Relaxed surfaces of TiC2O6 (P21/c)

Miller indices refer to the conventional cell with roughly a = 4.6 Å, b = 7.9 Å, c = 6.0 Å, beta = 114.2°. A slab's termination, or an adsorbate's site, needn't be the most stable one. Unless it was free, the lattice is the bulk crystal's, which may come from another functional.

A (001) slab (8 C, 24 O and 4 Ti atoms), relaxed in r2SCAN with the first 12 atoms held:
36
Lattice="4.7157 0 0 0 8.0432 0 0 0 25.7333" pbc="T T F"
O 3.629 6.672 10.925
O 1.547 7.453 10.921
Ti 0 0 11.895
O 3.169 0.59 12.868
O 1.086 1.371 12.865
C 2.331 1.549 13.004
O 0.337 6.739 13.247
O 2.772 2.717 13.3
C 0.778 5.571 13.543
O 4.656 4.612 13.679
O 2.023 5.393 13.682
Ti 3.109 4.022 14.652
O 4.415 1.64 6.042
C 0.44 1.882 6.888
O 1.204 2.114 7.744
O 3.61 6.434 7.802
O 0.499 4.883 7.866
C 3.949 5.282 7.884
O 3.095 4.25 7.986
Ti 1.622 4.036 9.096
O 0.037 3.369 10.031
O 2.659 2.603 10.098
C 3.909 2.433 10.219
O 1.965 5.392 10.279
O 4.35 1.265 10.544
C 2.4 6.534 10.716
O 4.204 2.648 15.605
O 1.56 3.453 15.616
C 0.735 2.477 15.733
O 1.202 1.313 15.983
O 3.426 5.309 16.032
O 0.64 6.324 16.409
C 4.083 6.312 16.471
O 3.476 7.315 16.979
Ti 1.609 7.881 17.12
O 1.255 0.14 18.648
